Relaxed structures from a DFT study of Co substituting for Al at the coincidence interface of CoAl(110) with Si-terminated 3C-SiC(111)

They can include metastable forms and reference structures, such as a clean host or a free molecule. Learned potentials proposed many of the starting structures, and made any amorphous part.

A periodic cell (Al55C44Co57Si44, net moment 9 μB), relaxed in r2SCAN with the first 38 atoms held:
200
Lattice="0 7.9847 0 -11.2921 0 0 0.1708 -0.1294 24.3483" pbc="T T T"
Si 0.105 0.045 20.865
Si -2.944 0.818 20.909
Si -6.07 1.523 20.889
Si -9.134 2.209 20.886
Si -0.865 2.932 20.891
Si -3.974 3.649 20.881
Si -7.078 4.422 20.903
Si -10.122 5.13 20.873
Si -1.914 5.816 20.918
Si -8.123 7.303 20.899
Si -5.025 6.6 21.01
C -8.781 3.946 21.422
C -7.77 1.037 21.523
C -10.834 1.752 21.477
C -2.584 2.525 21.512
C -5.688 3.203 21.549
C -0.515 4.695 21.541
C -9.86 6.859 21.543
C -1.639 7.537 21.529
C -4.68 0.401 21.557
C -6.773 6.158 21.57
C -3.655 5.357 21.682
Al -9.372 -0.124 23.339
Co -5.13 1.89 23.32
Co -10.761 5.861 23.276
Co -2.365 6.054 23.301
Al -6.524 7.85 23.35
Al -3.747 -0.022 23.426
Al -0.927 0.012 23.413
Co -7.895 1.794 23.425
Al -9.284 3.845 23.379
Al -6.412 3.842 23.447
Al -0.85 3.897 23.417
Al -3.637 3.96 23.441
Co -7.697 5.817 23.408
Co -10.766 1.88 23.47
Co -2.351 2.011 23.466
Co -5.023 5.9 23.478
Co -10.909 0.026 1.04
Co -5.285 0.036 1.049
Al -9.49 2.011 1.033
Al -6.665 2.012 1.045
Co -10.899 4.031 1.031
Co -8.064 4.004 1.026
Al -9.494 6.008 0.978
Al -1.029 6.045 0.984
Co -8.086 7.978 1.037
Co -2.454 0.074 1.051
Al -3.877 2.046 1.065
Al -1.035 2.052 1.062
Co -5.232 4.028 1.079
Co -2.437 4.061 1.071
Al -6.651 6.008 1.093
Al -3.831 6.051 1.076
Al -9.491 0.031 3.026
Al -6.676 0.034 3.045
Al -3.848 0.048 3.049
Al -1.017 0.045 3.034
Co -10.901 2.037 3.046
Co -8.084 2.031 3.045
Al -9.488 4.03 3.025
Al -6.667 4.025 3.047
Al -1.014 4.04 3.035
Co -10.897 6.028 3.015
Co -8.089 6.015 3.041
Co -2.419 6.042 3.038
Co -5.257 2.032 3.057
Co -2.431 2.041 3.059
Al -3.836 4.035 3.059
Co -5.253 6.029 3.068
Co -10.896 0.046 5.029
Co -8.08 0.046 5.038
Co -5.251 0.047 5.046
Co -2.424 0.049 5.037
Al -9.496 2.042 5.046
Al -6.662 2.042 5.048
Al -1.014 2.041 5.05
Co -10.895 4.037 5.026
Co -8.078 4.039 5.037
Co -5.251 4.035 5.044
Co -2.422 4.035 5.037
Al -9.491 6.034 5.032
Al -6.672 6.033 5.042
Al -3.827 6.035 5.042
Al -1.009 6.035 5.031
Al -3.835 2.041 5.057
Al -1.008 0.05 7.035
Al -9.495 0.054 7.04
Al -6.658 0.056 7.033
Al -3.822 0.053 7.041
Co -8.078 2.053 7.032
Co -5.243 2.051 7.045
Al -9.497 4.044 7.028
Al -6.662 4.045 7.032
Al -3.825 4.038 7.035
Al -1.007 4.039 7.034
Co -10.896 6.04 7.02
Co -8.083 6.046 7.034
Co -5.24 6.038 7.027
Co -2.411 6.033 7.016
Co -10.904 2.044 7.05
Co -2.414 2.043 7.067
Co -10.905 0.077 9.042
Co -8.062 0.074 9.001
Co -5.237 0.068 9.002
Co -2.401 0.056 9.032
Co -10.901 4.035 9.013
Co -5.241 4.05 9.006
Co -2.407 4.03 9.014
Co -8.083 4.065 8.997
Al -0.978 6.047 9.042
Al -6.662 6.06 9.044
Al -3.814 6.053 9.029
Al -3.825 2.049 9.101
Al -9.503 2.061 9.062
Al -6.659 2.058 9.051
Al -9.481 6.05 9.059
Al -1.022 2.036 9.174
Al -6.677 4.07 10.939
Al -3.813 0.029 11.01
Al -9.441 0.058 10.984
Al -6.634 0.061 10.993
Co -8.151 2.07 11.02
Al -9.482 4.038 10.99
Al -3.823 4.143 10.955
Al -1.004 4.081 11.01
Co -5.224 6.074 11.005
Co -2.323 6.068 11.008
Co -0.951 -0.053 11.098
Co -5.288 2.057 11.117
Co -10.825 6.032 11.132
Co -8.042 6.1 11.119
Co -10.927 2.008 11.345
Co -2.513 2.091 11.576
Si -9.012 2.083 13.218
Si -5.985 1.353 13.306
Si -0.857 2.788 13.346
Si -10.176 5.039 13.315
Si -1.959 5.713 13.264
Si -5.017 6.385 13.275
Si -8.062 7.08 13.338
Si -11.182 7.844 13.317
Si -2.918 0.575 13.411
Si -3.991 3.485 13.399
Si -7.081 4.308 13.399
C -10.774 1.602 13.901
C -4.651 0.13 13.987
C -7.705 0.851 13.95
C -2.593 2.321 13.965
C -5.712 3.074 14.003
C -8.799 3.81 13.963
C -0.585 4.522 13.964
C -3.642 5.22 13.993
C -9.799 6.716 14.014
C -1.581 7.395 14.028
C -6.698 5.977 14.068
Si -10.799 1.639 15.831
Si -4.657 0.167 15.876
Si -7.726 0.9 15.851
Si -2.597 2.358 15.877
Si -5.693 3.096 15.89
Si -8.779 3.822 15.852
Si -0.566 4.538 15.854
Si -3.636 5.259 15.876
Si -6.705 5.996 15.915
Si -9.797 6.72 15.884
Si -1.581 7.43 15.897
C -9.453 0.459 16.48
C -1.23 1.183 16.475
C -4.318 1.903 16.486
C -7.41 2.633 16.482
C -10.489 3.358 16.47
C -2.272 4.077 16.495
C -5.343 4.811 16.532
C -8.432 5.534 16.508
C -0.224 6.25 16.504
C -3.299 6.979 16.526
C -6.368 7.715 16.532
Si -9.461 0.486 18.368
Si -1.237 1.215 18.371
Si -4.32 1.929 18.381
Si -7.407 2.659 18.373
Si -10.478 3.382 18.363
Si -2.263 4.101 18.379
Si -5.341 4.842 18.41
Si -8.432 5.559 18.383
Si -0.226 6.273 18.382
Si -3.302 7.008 18.418
Si -6.374 7.739 18.415
C 0.107 0.015 18.983
C -2.953 0.757 19.011
C -6.039 1.481 19.006
C -9.117 2.199 18.985
C -0.897 2.937 18.994
C -3.98 3.654 19.011
C -7.055 4.383 19.016
C -10.149 5.107 18.992
C -1.947 5.814 19.031
C -8.106 7.283 19.014
C -5.01 6.555 19.089

A periodic cell (Al55C44Co57Si44, net moment 4.6 μB), relaxed in r2SCAN with the first 38 atoms held:
200
Lattice="0 7.9847 0 -11.2921 0 0 0.1708 -0.1294 24.3483" pbc="T T T"
Si 0.105 0.045 20.865
Si -2.944 0.818 20.909
Si -6.07 1.523 20.889
Si -9.134 2.209 20.886
Si -0.865 2.932 20.891
Si -3.974 3.649 20.881
Si -7.078 4.422 20.903
Si -10.122 5.13 20.873
Si -1.914 5.816 20.918
Si -8.123 7.303 20.899
Si -5.025 6.6 21.01
C -8.781 3.946 21.422
C -7.77 1.037 21.523
C -10.834 1.752 21.477
C -2.584 2.525 21.512
C -5.688 3.203 21.549
C -0.515 4.695 21.541
C -9.86 6.859 21.543
C -1.639 7.537 21.529
C -4.68 0.401 21.557
C -6.773 6.158 21.57
C -3.655 5.357 21.682
Al -9.372 -0.124 23.339
Co -5.13 1.89 23.32
Co -10.761 5.861 23.276
Co -2.365 6.054 23.301
Al -6.524 7.85 23.35
Al -3.747 -0.022 23.426
Al -0.927 0.012 23.413
Co -7.895 1.794 23.425
Al -9.284 3.845 23.379
Al -6.412 3.842 23.447
Al -0.85 3.897 23.417
Al -3.637 3.96 23.441
Co -7.697 5.817 23.408
Co -10.766 1.88 23.47
Co -2.351 2.011 23.466
Co -5.023 5.9 23.478
Co -8.095 0.03 1.032
Co -10.928 0.058 1.031
Co -5.295 0.076 1.044
Co -2.472 0.114 1.046
Al -9.505 2.047 1.038
Al -6.674 2.052 1.047
Co -8.079 4.035 1.024
Co -10.911 4.069 1.024
Al -9.502 6.045 0.979
Al -1.043 6.084 1.001
Al -3.893 2.091 1.058
Al -1.046 2.09 1.059
Co -5.25 4.07 1.074
Co -2.446 4.103 1.059
Al -6.669 6.049 1.096
Al -3.85 6.093 1.086
Al -9.517 0.111 3.024
Al -6.704 0.115 3.046
Al -1.044 0.123 3.033
Co -10.926 2.121 3.045
Co -8.107 2.114 3.044
Al -9.514 4.11 3.028
Al -6.693 4.108 3.048
Al -1.039 4.123 3.038
Co -10.923 6.103 3.014
Co -8.115 6.091 3.04
Co -2.448 6.124 3.041
Al -3.875 0.129 3.052
Co -5.285 2.112 3.055
Co -2.459 2.12 3.053
Al -3.865 4.12 3.058
Co -5.28 6.116 3.07
Co -10.936 0.17 5.025
Co -8.119 0.171 5.032
Co -5.291 0.177 5.048
Co -2.463 0.176 5.041
Al -9.526 2.17 5.043
Al -1.056 2.17 5.049
Co -10.934 4.17 5.037
Co -8.116 4.167 5.043
Co -5.292 4.161 5.047
Co -2.462 4.161 5.039
Al -9.53 6.162 5.034
Al -6.708 6.161 5.045
Al -3.873 6.162 5.046
Al -1.046 6.163 5.034
Al -6.703 2.168 5.053
Al -3.877 2.169 5.059
Al -9.538 0.23 7.027
Al -6.711 0.226 7.027
Al -3.886 0.223 7.035
Al -1.057 0.227 7.033
Co -10.948 2.221 7.036
Co -8.122 2.225 7.039
Al -9.542 4.218 7.033
Al -6.715 4.213 7.046
Al -3.881 4.209 7.038
Al -1.058 4.215 7.034
Co -10.942 6.222 7.044
Co -8.13 6.218 7.039
Co -5.299 6.204 7.033
Co -2.464 6.21 7.029
Co -5.297 2.224 7.065
Co -2.476 2.22 7.076
Co -10.949 0.3 9.025
Co -8.128 0.281 8.997
Co -5.306 0.271 9.011
Co -2.483 0.271 9.029
Al -9.554 2.294 9.045
Co -5.289 4.244 9.031
Co -2.469 4.246 9.03
Co -10.972 4.263 9.028
Co -8.155 4.275 9.017
Al -6.725 6.259 9.041
Al -3.874 6.252 9.025
Al -6.728 2.267 9.075
Al -3.898 2.256 9.123
Al -1.075 2.269 9.089
Al -9.557 6.261 9.073
Al -1.051 6.272 9.06
Al -6.764 4.342 10.947
Al -6.729 0.247 11.006
Al -3.942 0.24 11.017
Al -9.497 0.32 10.982
Al -1.082 0.313 11.001
Al -3.888 4.331 10.992
Al -1.044 4.338 11.044
Co -5.259 6.262 10.981
Co -2.436 6.267 11.041
Co -10.967 2.376 11.134
Co -8.252 2.364 11.065
Co -9.606 4.407 11.059
Co -8.166 6.32 11.077
Co -5.397 2.257 11.208
Co -10.929 6.401 11.152
Co -2.558 2.254 11.656
Si -4.99 6.347 13.25
Si -9.007 2.021 13.27
Si -0.789 2.738 13.304
Si -10.079 4.947 13.298
Si -1.927 5.676 13.279
Si -8.032 7.032 13.327
Si -11.087 7.725 13.348
Si -2.884 0.53 13.415
Si -5.952 1.294 13.357
Si -3.942 3.447 13.417
Si -7.042 4.183 13.424
C -10.748 1.519 13.921
C -0.529 4.476 13.94
C -4.615 0.082 13.995
C -7.677 0.797 13.97
C -2.541 2.279 13.956
C -5.654 3.009 14.029
C -8.749 3.729 14.014
C -3.613 5.185 13.991
C -6.67 5.898 14.034
C -1.533 7.357 14.02
C -9.734 6.618 14.056
Si -10.778 1.59 15.837
Si -0.533 4.503 15.84
Si -4.628 0.129 15.884
Si -7.7 0.855 15.864
Si -2.566 2.326 15.873
Si -5.656 3.05 15.913
Si -8.746 3.772 15.882
Si -3.612 5.227 15.875
Si -6.68 5.945 15.899
Si -9.759 6.665 15.904
Si -1.552 7.397 15.895
C -9.426 0.415 16.491
C -1.211 1.149 16.48
C -4.284 1.865 16.496
C -7.376 2.587 16.499
C -10.468 3.317 16.474
C -2.245 4.047 16.485
C -5.317 4.774 16.532
C -8.397 5.488 16.527
C -0.2 6.214 16.505
C -3.272 6.944 16.527
C -6.341 7.668 16.527
Si -9.446 0.462 18.373
Si -1.224 1.194 18.372
Si -4.3 1.906 18.388
Si -7.387 2.633 18.383
Si -10.466 3.36 18.364
Si -2.247 4.082 18.375
Si -5.325 4.821 18.412
Si -8.412 5.533 18.394
Si -0.212 6.253 18.382
Si -3.285 6.987 18.419
Si -6.357 7.712 18.414
C 0.118 -0.002 18.984
C -2.938 0.737 19.016
C -6.022 1.457 19.008
C -9.103 2.18 18.987
C -0.886 2.919 18.994
C -3.964 3.636 19.01
C -7.036 4.36 19.023
C -10.138 5.089 18.994
C -1.934 5.795 19.031
C -8.09 7.262 19.019
C -4.995 6.536 19.089

A periodic cell (Al56C44Co56Si44), relaxed in r2SCAN with the first 38 atoms held:
200
Lattice="0 7.9847 0 -11.2921 0 0 0.1708 -0.1294 24.3483" pbc="T T T"
Si 0.105 0.045 20.865
Si -2.944 0.818 20.909
Si -6.07 1.523 20.889
Si -9.134 2.209 20.886
Si -0.865 2.932 20.891
Si -3.974 3.649 20.881
Si -7.078 4.422 20.903
Si -10.122 5.13 20.873
Si -1.914 5.816 20.918
Si -8.123 7.303 20.899
Si -5.025 6.6 21.01
C -8.781 3.946 21.422
C -7.77 1.037 21.523
C -10.834 1.752 21.477
C -2.584 2.525 21.512
C -5.688 3.203 21.549
C -0.515 4.695 21.541
C -9.86 6.859 21.543
C -1.639 7.537 21.529
C -4.68 0.401 21.557
C -6.773 6.158 21.57
C -3.655 5.357 21.682
Al -9.372 -0.124 23.339
Co -5.13 1.89 23.32
Co -10.761 5.861 23.276
Co -2.365 6.054 23.301
Al -6.524 7.85 23.35
Al -3.747 -0.022 23.426
Al -0.927 0.012 23.413
Co -7.895 1.794 23.425
Al -9.284 3.845 23.379
Al -6.412 3.842 23.447
Al -0.85 3.897 23.417
Al -3.637 3.96 23.441
Co -7.697 5.817 23.408
Co -10.766 1.88 23.47
Co -2.351 2.011 23.466
Co -5.023 5.9 23.478
Co -10.914 0.027 1.035
Co -8.101 0.016 1.042
Co -5.29 0.062 1.046
Al -9.501 2.023 1.023
Al -6.676 2.021 1.029
Al -3.874 2.058 1.043
Al -1.044 2.062 1.042
Co -8.078 4.002 1.031
Co -10.911 4.05 1.03
Al -9.492 6.016 0.96
Al -1.038 6.06 0.977
Co -2.458 0.08 1.051
Co -5.244 4.019 1.069
Co -2.439 4.088 1.07
Al -6.661 6.022 1.053
Al -3.847 6.063 1.052
Al -9.507 0.049 3.02
Al -6.692 0.054 3.034
Al -3.863 0.066 3.038
Al -1.031 0.06 3.025
Co -8.099 2.048 3.038
Co -10.916 2.057 3.035
Co -5.273 2.052 3.046
Co -2.444 2.061 3.044
Al -9.503 4.049 3.02
Al -6.684 4.042 3.036
Al -3.853 4.056 3.046
Al -1.028 4.063 3.029
Co -10.91 6.045 3.011
Co -8.098 6.034 3.027
Co -5.272 6.048 3.044
Co -2.441 6.062 3.029
Co -10.918 0.071 5.024
Co -8.101 0.069 5.028
Co -5.275 0.069 5.03
Co -2.446 0.073 5.024
Al -9.511 2.066 5.035
Al -6.686 2.065 5.038
Al -3.858 2.066 5.043
Al -1.04 2.067 5.039
Co -10.917 4.062 5.026
Co -8.1 4.061 5.03
Co -5.274 4.062 5.03
Co -2.444 4.06 5.025
Al -9.51 6.058 5.024
Al -6.691 6.057 5.03
Al -3.857 6.059 5.027
Al -1.031 6.06 5.02
Al -9.518 0.085 7.028
Al -6.685 0.084 7.022
Al -3.86 0.08 7.016
Al -1.039 0.08 7.021
Co -10.93 2.08 7.039
Co -8.103 2.083 7.028
Co -5.273 2.079 7.036
Al -9.519 4.079 7.027
Al -6.689 4.074 7.025
Al -3.858 4.067 7.021
Al -1.039 4.073 7.023
Co -10.92 6.074 7.026
Co -8.105 6.075 7.027
Co -5.275 6.064 7.017
Co -2.445 6.062 6.992
Co -2.45 2.074 7.058
Co -10.941 0.108 9.024
Co -8.1 0.105 8.985
Co -5.262 0.097 8.984
Co -2.451 0.068 8.967
Al -9.546 2.1 9.038
Co -10.942 4.094 9.019
Co -8.115 4.109 8.995
Co -5.266 4.07 8.996
Co -2.443 4.085 8.979
Al -6.69 6.09 9.042
Al -3.851 6.083 9.015
Al -1.023 6.09 9.043
Al -6.692 2.089 9.051
Al -3.836 2.076 9.119
Al -1.073 2.089 9.12
Al -9.516 6.099 9.072
Al -6.697 4.093 10.946
Al -9.482 0.113 10.977
Al -6.675 0.1 10.988
Al -3.863 0.081 11.009
Al -1.115 0.117 11.015
Co -8.226 2.115 10.989
Al -9.513 4.113 10.991
Al -3.863 4.143 10.951
Al -1.063 4.133 11.018
Co -5.242 6.101 10.988
Co -2.393 6.079 10.982
Co -10.978 2.126 11.132
Co -5.337 2.068 11.08
Co -10.876 6.143 11.14
Co -8.07 6.144 11.101
Co -2.535 2.164 11.746
Si -9.014 2.06 13.203
Si -1.953 5.704 13.231
Si -5.957 1.362 13.285
Si -0.799 2.748 13.305
Si -10.169 5.044 13.318
Si -5.002 6.371 13.261
Si -8.033 7.06 13.33
Si -2.897 0.554 13.421
Si -3.978 3.47 13.403
Si -7.069 4.293 13.411
Si -11.104 7.78 13.368
C -7.681 0.842 13.928
C -10.747 1.559 13.922
C -2.564 2.307 13.942
C -8.792 3.793 13.948
C -0.571 4.499 13.939
C -4.634 0.118 13.973
C -5.695 3.069 14.013
C -3.627 5.209 13.979
C -1.543 7.378 14.009
C -6.676 5.963 14.068
C -9.745 6.683 14.058
Si -7.71 0.887 15.839
Si -10.785 1.617 15.838
Si -8.769 3.807 15.847
Si -0.555 4.523 15.838
Si -4.645 0.156 15.867
Si -2.582 2.348 15.862
Si -5.681 3.087 15.893
Si -3.624 5.247 15.866
Si -6.688 5.983 15.915
Si -9.768 6.699 15.911
Si -1.561 7.418 15.887
C -9.433 0.444 16.488
C -1.221 1.171 16.472
C -4.303 1.891 16.479
C -7.4 2.62 16.475
C -10.48 3.345 16.464
C -2.261 4.066 16.483
C -5.328 4.801 16.533
C -8.411 5.513 16.518
C -0.209 6.234 16.499
C -3.283 6.967 16.512
C -6.355 7.704 16.527
Si -9.452 0.478 18.37
Si -1.235 1.207 18.369
Si -4.312 1.919 18.379
Si -7.402 2.648 18.369
Si -10.471 3.376 18.36
Si -2.256 4.093 18.373
Si -5.333 4.834 18.41
Si -8.42 5.545 18.391
Si -0.22 6.264 18.379
Si -3.293 6.999 18.41
Si -6.367 7.732 18.413
C 0.109 0.01 18.981
C -2.949 0.744 19.007
C -6.034 1.474 19.002
C -9.113 2.192 18.983
C -0.891 2.932 18.991
C -3.972 3.647 19.008
C -7.044 4.368 19.017
C -10.143 5.101 18.991
C -1.94 5.805 19.025
C -8.1 7.275 19.015
C -5.002 6.55 19.086

A periodic cell (Al55C44Co57Si44, net moment 10.7 μB), relaxed in r2SCAN with the first 38 atoms held:
200
Lattice="0 7.9847 0 -11.2921 0 0 0.1708 -0.1294 24.3483" pbc="T T T"
Si 0.105 0.045 20.865
Si -2.944 0.818 20.909
Si -6.07 1.523 20.889
Si -9.134 2.209 20.886
Si -0.865 2.932 20.891
Si -3.974 3.649 20.881
Si -7.078 4.422 20.903
Si -10.122 5.13 20.873
Si -1.914 5.816 20.918
Si -8.123 7.303 20.899
Si -5.025 6.6 21.01
C -8.781 3.946 21.422
C -7.77 1.037 21.523
C -10.834 1.752 21.477
C -2.584 2.525 21.512
C -5.688 3.203 21.549
C -0.515 4.695 21.541
C -9.86 6.859 21.543
C -1.639 7.537 21.529
C -4.68 0.401 21.557
C -6.773 6.158 21.57
C -3.655 5.357 21.682
Al -9.372 -0.124 23.339
Co -5.13 1.89 23.32
Co -10.761 5.861 23.276
Co -2.365 6.054 23.301
Al -6.524 7.85 23.35
Al -3.747 -0.022 23.426
Al -0.927 0.012 23.413
Co -7.895 1.794 23.425
Al -9.284 3.845 23.379
Al -6.412 3.842 23.447
Al -0.85 3.897 23.417
Al -3.637 3.96 23.441
Co -7.697 5.817 23.408
Co -10.766 1.88 23.47
Co -2.351 2.011 23.466
Co -5.023 5.9 23.478
Co -10.91 0.024 1.037
Co -5.285 0.039 1.047
Co -2.452 0.075 1.047
Al -9.49 2.01 1.034
Al -6.663 2.011 1.043
Co -10.904 4.03 1.03
Co -8.066 3.997 1.024
Al -9.494 6.002 0.983
Al -1.03 6.049 0.992
Co -8.09 7.972 1.031
Al -3.875 2.047 1.063
Al -1.038 2.052 1.06
Co -5.226 4.025 1.07
Co -2.435 4.068 1.065
Al -6.649 6.005 1.093
Al -3.832 6.056 1.082
Al -9.49 0.031 3.032
Al -6.678 0.038 3.047
Al -1.017 0.048 3.038
Co -10.897 2.039 3.045
Co -8.086 2.035 3.042
Al -9.488 4.033 3.028
Al -6.667 4.029 3.048
Al -1.016 4.045 3.039
Co -10.9 6.028 3.018
Co -8.089 6.014 3.039
Co -2.42 6.051 3.041
Al -3.848 0.054 3.053
Co -5.261 2.038 3.051
Co -2.427 2.042 3.056
Al -3.835 4.042 3.061
Co -5.251 6.033 3.071
Co -10.899 0.057 5.035
Co -8.08 0.055 5.037
Co -5.251 0.064 5.047
Co -2.422 0.057 5.044
Al -9.488 2.052 5.046
Al -6.666 2.054 5.049
Al -1.017 2.053 5.05
Co -10.894 4.046 5.03
Co -5.253 4.044 5.042
Co -2.42 4.048 5.036
Co -8.081 4.052 5.04
Al -9.49 6.046 5.035
Al -6.669 6.046 5.045
Al -3.833 6.046 5.047
Al -1.01 6.046 5.037
Al -3.836 2.055 5.053
Al -9.488 0.081 7.039
Al -6.654 0.079 7.037
Al -3.833 0.072 7.033
Al -1.013 0.073 7.047
Co -8.073 2.076 7.038
Al -9.489 4.069 7.032
Al -6.663 4.068 7.031
Al -3.827 4.062 7.03
Al -1.012 4.064 7.03
Co -10.889 6.066 7.038
Co -8.077 6.072 7.042
Co -5.25 6.055 7.027
Co -2.417 6.055 7.024
Co -10.903 2.071 7.055
Co -5.242 2.08 7.051
Co -2.423 2.066 7.061
Co -8.065 0.11 9.003
Co -5.224 0.098 9.016
Co -2.426 0.089 9.026
Co -10.902 4.09 9.021
Co -8.084 4.098 9.005
Co -5.236 4.079 9.007
Co -2.404 4.065 9.014
Al -6.663 6.091 9.041
Al -3.823 6.085 9.021
Al -0.991 6.082 9.045
Co -10.894 0.101 9.053
Al -9.504 2.097 9.062
Al -6.655 2.085 9.059
Al -3.818 2.067 9.107
Al -1.013 2.084 9.112
Al -9.475 6.093 9.075
Al -6.669 4.081 10.947
Al -9.419 0.099 10.98
Al -6.613 0.096 10.995
Al -1.062 0.063 11.016
Co -8.16 2.111 11.026
Al -9.476 4.102 10.987
Al -3.828 4.128 10.957
Al -1.004 4.129 11.007
Co -5.205 6.094 11.013
Co -2.392 6.067 11.014
Co -3.773 0.032 11.073
Co -5.253 2.05 11.126
Co -8.022 6.144 11.128
Co -10.834 6.118 11.155
Co -10.92 2.09 11.266
Co -2.464 2.057 11.334
Si -9.019 2.089 13.223
Si -2.956 0.588 13.326
Si -5.984 1.365 13.323
Si -0.873 2.769 13.326
Si -10.183 5.043 13.329
Si -1.961 5.71 13.267
Si -4.996 6.419 13.299
Si -8.045 7.091 13.348
Si -3.991 3.506 13.396
Si -7.076 4.313 13.406
Si -11.13 7.81 13.382
C -10.774 1.593 13.904
C -4.66 0.152 14.008
C -7.707 0.864 13.957
C -2.602 2.32 13.965
C -5.711 3.086 14.011
C -8.799 3.816 13.964
C -0.588 4.512 13.961
C -3.641 5.237 14.007
C -1.58 7.412 13.989
C -6.685 5.986 14.071
C -9.767 6.699 14.054
Si -10.801 1.64 15.836
Si -4.658 0.18 15.885
Si -7.725 0.906 15.858
Si -2.601 2.361 15.869
Si -5.691 3.103 15.895
Si -8.778 3.825 15.855
Si -0.57 4.537 15.852
Si -3.634 5.268 15.884
Si -6.699 6.001 15.92
Si -9.786 6.716 15.91
Si -1.584 7.441 15.875
C -9.451 0.462 16.488
C -1.231 1.186 16.473
C -4.318 1.911 16.497
C -7.409 2.639 16.486
C -10.489 3.36 16.471
C -2.273 4.081 16.497
C -5.341 4.817 16.538
C -8.424 5.532 16.519
C -0.227 6.253 16.497
C -3.296 6.988 16.525
C -6.369 7.72 16.538
Si -9.461 0.489 18.372
Si -1.238 1.216 18.369
Si -4.32 1.933 18.385
Si -7.406 2.662 18.375
Si -10.478 3.384 18.364
Si -2.264 4.103 18.379
Si -5.34 4.845 18.414
Si -8.429 5.558 18.391
Si -0.229 6.277 18.378
Si -3.299 7.013 18.417
Si -6.374 7.742 18.418
C 0.107 0.017 18.983
C -2.952 0.761 19.013
C -6.039 1.484 19.009
C -9.116 2.202 18.987
C -0.897 2.939 18.995
C -3.978 3.658 19.014
C -7.052 4.384 19.021
C -10.151 5.11 18.992
C -1.947 5.816 19.031
C -8.106 7.284 19.018
C -5.008 6.559 19.09
